Relaxed structures: Fm-3m LiF(100) on P213 ZrOS(100)

4 cells of LiF(100) on 1 of ZrOS(100), with [01-1] along [010]; the film is strained by +1.8% and +1.8% in the plane and −0.9% along its normal. The learned potential PET-MAD placed the film on the substrate, for up to three pairs of terminations. DFT then relaxed up to 6 Å on each side of the interface, with the rest of the substrate held and the rest of the film rigid, and the same atoms of each slab alone.

The interface (36 F, 36 Li, 14 O, 14 S and 14 Zr atoms), relaxed in r2SCAN+rVV10:
114
Lattice="5.708 0 0 0 5.708 0 0 0 50.4" pbc="T T F"
O 0.837 0.576 6.936
S 3.427 5.129 7.035
Zr 4.854 1.415 7.104
S 0.43 3.29 8.042
O 3.295 2.33 8.085
Zr 1.885 0.961 8.575
Zr 3.895 3.849 9.349
S 5.213 0.503 9.799
O 2.337 5.128 9.874
S 2.393 2.365 10.895
O 5.17 3.416 10.944
Zr 1.05 4.66 11.412
Zr 4.686 1.832 12.201
O 0.54 0.54 12.683
S 3.327 5.235 12.75
S 0.473 3.327 13.696
O 3.394 2.314 13.763
Zr 1.832 1.022 14.246
Zr 3.876 3.876 15.055
O 2.314 5.168 15.537
S 5.235 0.473 15.604
S 2.381 2.381 16.55
O 5.168 3.394 16.617
Zr 1.022 4.686 17.1
Zr 4.686 1.832 17.909
O 0.54 0.54 18.391
S 3.327 5.235 18.458
S 0.473 3.327 19.404
O 3.394 2.314 19.471
Zr 1.832 1.022 19.954
Zr 3.887 3.876 20.765
O 2.312 5.153 21.224
S 5.237 0.472 21.301
S 2.373 2.365 22.283
O 5.171 3.4 22.325
Zr 1.034 4.692 22.801
Zr 4.679 1.837 23.614
O 0.462 0.508 24.129
S 3.286 5.219 24.163
S 0.57 3.334 25.072
O 3.566 2.196 25.281
Zr 1.917 1.185 25.41
Li 4.086 3.736 26.314
F 1.851 5.547 27.063
F 1.962 2.207 27.52
Li 0.627 3.733 27.542
F 4.864 5.227 27.618
Li 3.63 1.006 27.746
F 4.945 2.328 27.761
Li 0.438 0.904 27.895
F 3.44 0.89 29.627
Li 2.076 2.38 29.601
Li 4.854 2.436 29.644
F 0.669 3.802 29.577
Li 4.832 5.105 29.591
F 0.646 0.875 29.687
F 3.439 3.776 29.731
Li 2.074 5.165 29.76
Li 0.608 0.909 31.622
Li 3.476 0.912 31.626
F 2.04 2.334 31.628
F 4.905 2.34 31.615
Li 0.621 3.763 31.634
F 4.901 5.184 31.624
Li 3.468 3.757 31.651
F 2.043 5.19 31.659
F 0.619 0.906 33.603
F 3.473 0.906 33.603
Li 2.046 2.333 33.603
Li 4.899 2.333 33.603
F 0.619 3.76 33.603
F 3.473 3.76 33.603
Li 2.046 5.187 33.603
Li 4.899 5.187 33.603
Li 0.619 0.906 35.569
Li 3.473 0.906 35.569
F 2.046 2.333 35.569
F 4.899 2.333 35.569
Li 0.619 3.76 35.569
Li 3.473 3.76 35.569
F 2.046 5.187 35.569
F 4.899 5.187 35.569
F 0.619 0.906 37.534
F 3.473 0.906 37.534
Li 2.046 2.333 37.534
Li 4.899 2.333 37.534
F 0.619 3.76 37.534
F 3.473 3.76 37.534
Li 2.046 5.187 37.534
Li 4.899 5.187 37.534
Li 0.619 0.906 39.499
Li 3.473 0.906 39.499
F 2.046 2.333 39.499
F 4.899 2.333 39.499
Li 0.619 3.76 39.499
Li 3.473 3.76 39.499
F 2.046 5.187 39.499
F 4.899 5.187 39.499
F 0.621 0.905 41.468
F 3.475 0.905 41.468
Li 2.051 2.336 41.48
Li 4.905 2.336 41.48
F 0.621 3.759 41.468
F 3.475 3.759 41.468
Li 2.051 5.19 41.48
Li 4.905 5.19 41.48
Li 0.62 0.905 43.395
Li 3.474 0.905 43.395
Li 0.62 3.759 43.395
Li 3.474 3.759 43.395
F 2.05 2.333 43.475
F 4.904 2.333 43.475
F 2.05 5.187 43.475
F 4.904 5.187 43.475

The strained slab of Fm-3m LiF(100) alone (36 F and 36 Li atoms), relaxed in r2SCAN+rVV10:
72
Lattice="5.708 0 0 0 5.708 0 0 0 30.24" pbc="T T F"
F 2.054 2.318 7.228
F 4.908 2.318 7.228
F 2.054 5.171 7.228
F 4.908 5.173 7.228
Li 0.624 0.89 7.286
Li 3.479 0.889 7.287
Li 0.625 3.746 7.287
Li 3.477 3.743 7.288
F 0.626 0.892 9.22
F 3.481 0.891 9.22
Li 2.05 2.317 9.208
Li 4.905 2.318 9.207
F 0.626 3.746 9.22
F 3.48 3.745 9.22
Li 2.052 5.172 9.208
Li 4.906 5.171 9.207
Li 0.623 0.892 11.187
Li 3.478 0.891 11.187
F 2.053 2.319 11.186
F 4.907 2.319 11.186
Li 0.622 3.746 11.186
Li 3.476 3.745 11.187
F 2.053 5.173 11.186
F 4.906 5.173 11.186
F 0.624 0.893 13.156
F 3.478 0.893 13.156
Li 2.051 2.32 13.156
Li 4.905 2.32 13.156
F 0.624 3.747 13.156
F 3.478 3.747 13.156
Li 2.051 5.174 13.156
Li 4.905 5.174 13.156
Li 0.624 0.893 15.121
Li 3.478 0.893 15.121
F 2.051 2.32 15.121
F 4.905 2.32 15.121
Li 0.624 3.747 15.121
Li 3.478 3.747 15.121
F 2.051 5.174 15.121
F 4.905 5.174 15.121
F 0.624 0.893 17.087
F 3.478 0.893 17.087
Li 2.051 2.32 17.087
Li 4.905 2.32 17.087
F 0.624 3.747 17.087
F 3.478 3.747 17.087
Li 2.051 5.174 17.087
Li 4.905 5.174 17.087
Li 0.624 0.893 19.052
Li 3.478 0.893 19.052
F 2.051 2.32 19.052
F 4.905 2.32 19.052
Li 0.624 3.747 19.052
Li 3.478 3.747 19.052
F 2.051 5.174 19.052
F 4.905 5.174 19.052
F 0.626 0.892 21.02
F 3.48 0.892 21.02
Li 2.056 2.322 21.032
Li 4.91 2.322 21.032
F 0.626 3.746 21.02
F 3.48 3.746 21.02
Li 2.056 5.176 21.032
Li 4.91 5.176 21.032
Li 0.625 0.891 22.948
Li 3.479 0.891 22.948
Li 0.625 3.745 22.948
Li 3.479 3.745 22.948
F 2.056 2.319 23.028
F 4.91 2.319 23.028
F 2.056 5.173 23.028
F 4.91 5.173 23.028

The interface (36 F, 36 Li, 14 O, 14 S and 14 Zr atoms), relaxed in r2SCAN+rVV10:
114
Lattice="5.708 0 0 0 5.708 0 0 0 50.4" pbc="T T F"
S 2.578 2.355 6.68
O 5.412 3.293 6.838
Zr 1.189 4.28 7.523
Zr 4.662 1.896 8.071
O 0.548 0.471 8.342
S 3.433 5.222 8.594
O 3.439 2.306 9.692
S 0.511 3.268 9.682
Zr 1.829 0.99 9.977
Zr 3.849 3.899 10.954
S 5.26 0.463 11.432
O 2.299 5.192 11.358
S 2.381 2.381 12.4
O 5.168 3.394 12.467
Zr 1.022 4.686 12.95
Zr 4.686 1.832 13.759
O 0.54 0.54 14.241
S 3.327 5.235 14.308
O 3.394 2.314 15.321
S 0.473 3.327 15.254
Zr 1.832 1.022 15.804
Zr 3.876 3.876 16.613
O 2.314 5.168 17.095
S 5.235 0.473 17.162
S 2.381 2.381 18.108
O 5.168 3.394 18.175
Zr 1.022 4.686 18.658
Zr 4.686 1.832 19.467
O 0.54 0.54 19.949
S 3.327 5.235 20.016
S 0.45 3.316 20.987
O 3.403 2.331 21.066
Zr 1.845 1.034 21.471
Zr 3.882 3.833 22.436
O 2.27 5.122 22.677
S 5.203 0.428 22.769
S 2.303 2.323 23.855
O 5.175 3.286 24.072
Zr 1.013 4.71 24.263
Zr 4.557 1.482 25.061
S 3.153 5.154 25.538
O 0.285 0.287 25.643
F 4.53 2.152 27.091
Li 0.41 0.285 27.63
Li 3.112 3.414 27.831
Li 3.009 0.312 27.894
F 1.685 1.851 27.923
Li 0.305 3.333 28.023
F 1.669 4.65 28.077
F 4.625 4.748 28.074
F 3.151 0.458 29.903
Li 1.703 1.832 29.866
F 0.248 3.222 29.942
F 3.172 3.233 29.9
Li 4.573 4.729 29.923
F 0.264 0.463 29.96
Li 1.685 4.71 29.951
Li 4.56 1.829 30.073
Li 0.285 0.422 31.91
Li 3.121 0.418 31.911
F 1.712 1.847 31.911
F 4.553 1.843 31.945
Li 0.282 3.266 31.91
Li 3.126 3.27 31.898
F 1.709 4.696 31.894
F 4.555 4.7 31.904
F 0.276 0.416 33.88
F 3.13 0.416 33.88
Li 1.703 1.843 33.88
Li 4.557 1.843 33.88
F 0.276 3.27 33.88
F 3.13 3.27 33.88
Li 1.703 4.697 33.88
Li 4.557 4.697 33.88
Li 0.276 0.416 35.845
Li 3.13 0.416 35.845
F 1.703 1.843 35.845
F 4.557 1.843 35.845
Li 0.276 3.27 35.845
Li 3.13 3.27 35.845
F 1.703 4.697 35.845
F 4.557 4.697 35.845
F 0.276 0.416 37.81
F 3.13 0.416 37.81
Li 1.703 1.843 37.81
Li 4.557 1.843 37.81
F 0.276 3.27 37.81
F 3.13 3.27 37.81
Li 1.703 4.697 37.81
Li 4.557 4.697 37.81
Li 0.276 0.416 39.776
Li 3.13 0.416 39.776
F 1.703 1.843 39.776
F 4.557 1.843 39.776
Li 0.276 3.27 39.776
Li 3.13 3.27 39.776
F 1.703 4.697 39.776
F 4.557 4.697 39.776
F 0.279 0.415 41.744
F 3.133 0.415 41.744
F 0.279 3.269 41.744
F 3.133 3.269 41.744
Li 1.708 1.846 41.756
Li 4.562 1.846 41.756
Li 1.708 4.7 41.756
Li 4.562 4.7 41.756
Li 0.277 0.414 43.671
Li 3.131 0.414 43.671
Li 0.277 3.268 43.671
Li 3.131 3.268 43.671
F 1.708 1.843 43.751
F 4.562 1.843 43.751
F 1.708 4.697 43.751
F 4.562 4.697 43.751

The interface (36 F, 36 Li, 14 O, 14 S and 14 Zr atoms), relaxed in r2SCAN+rVV10:
114
Lattice="5.708 0 0 0 5.708 0 0 0 53.76" pbc="T T F"
S 5.55 0.614 7.369
O 5.296 3.346 8.386
Zr 0.767 4.808 8.92
Zr 4.797 1.88 9.547
S 3.228 5.301 9.9
O 0.475 0.588 10.276
O 3.336 2.386 11.019
S 0.463 3.357 11.18
Zr 1.879 1.055 11.672
Zr 3.884 3.859 12.412
O 2.33 5.158 12.896
S 5.209 0.477 13.013
S 2.381 2.381 13.929
O 5.168 3.394 13.996
Zr 1.022 4.686 14.479
Zr 4.686 1.832 15.288
O 0.54 0.54 15.77
S 3.327 5.235 15.837
S 0.473 3.327 16.783
O 3.394 2.314 16.85
Zr 1.832 1.022 17.332
Zr 3.876 3.876 18.142
O 2.314 5.168 18.624
S 5.235 0.473 18.691
S 2.381 2.381 19.637
O 5.168 3.394 19.704
Zr 1.022 4.686 20.186
Zr 4.686 1.832 20.996
O 0.54 0.54 21.478
S 3.327 5.235 21.545
S 0.491 3.329 22.461
O 3.368 2.314 22.564
Zr 1.823 1.007 23.061
Zr 3.827 3.908 23.804
S 5.233 0.505 24.288
O 2.354 5.223 24.433
O 5.234 3.426 25.19
S 2.477 2.423 25.545
Zr 0.896 4.724 25.927
Zr 4.914 1.95 26.568
O 0.364 0.481 27.09
S 0.23 3.457 28.045
F 4.316 1.921 30.578
F 4.32 4.801 30.633
Li 0.064 0.503 30.674
Li 2.897 0.507 30.725
F 1.492 1.926 30.653
Li 0.056 3.366 30.676
Li 2.896 3.37 30.695
F 1.495 4.806 30.657
F 0.045 0.515 32.614
F 2.91 0.515 32.632
Li 1.475 1.938 32.614
Li 4.333 1.937 32.607
F 0.045 3.362 32.609
F 2.91 3.362 32.618
Li 1.476 4.794 32.616
Li 4.334 4.793 32.609
Li 0.048 0.514 34.586
Li 2.905 0.514 34.589
F 1.475 1.941 34.581
F 4.332 1.941 34.583
Li 0.048 3.366 34.586
Li 2.905 3.366 34.586
F 1.475 4.793 34.579
F 4.332 4.793 34.582
F 0.049 0.514 36.552
F 2.903 0.514 36.552
Li 1.476 1.941 36.552
Li 4.33 1.941 36.552
F 0.049 3.368 36.552
F 2.903 3.368 36.552
Li 1.476 4.795 36.552
Li 4.33 4.795 36.552
Li 0.049 0.514 38.518
Li 2.903 0.514 38.518
F 1.476 1.941 38.518
F 4.33 1.941 38.518
Li 0.049 3.368 38.518
Li 2.903 3.368 38.518
F 1.476 4.795 38.518
F 4.33 4.795 38.518
F 0.049 0.514 40.483
F 2.903 0.514 40.483
Li 1.476 1.941 40.483
Li 4.33 1.941 40.483
F 0.049 3.368 40.483
F 2.903 3.368 40.483
Li 1.476 4.795 40.483
Li 4.33 4.795 40.483
Li 0.049 0.514 42.448
Li 2.903 0.514 42.448
F 1.476 1.941 42.448
F 4.33 1.941 42.448
Li 0.049 3.368 42.448
Li 2.903 3.368 42.448
F 1.476 4.795 42.448
F 4.33 4.795 42.448
F 0.051 0.513 44.417
F 2.905 0.513 44.417
Li 1.481 1.943 44.429
Li 4.335 1.943 44.429
F 0.051 3.367 44.417
F 2.905 3.367 44.417
Li 1.481 4.797 44.429
Li 4.335 4.797 44.429
Li 0.05 0.512 46.344
Li 2.904 0.512 46.344
Li 0.05 3.366 46.344
Li 2.904 3.366 46.344
F 1.481 1.94 46.424
F 4.335 1.94 46.424
F 1.481 4.794 46.424
F 4.335 4.794 46.424
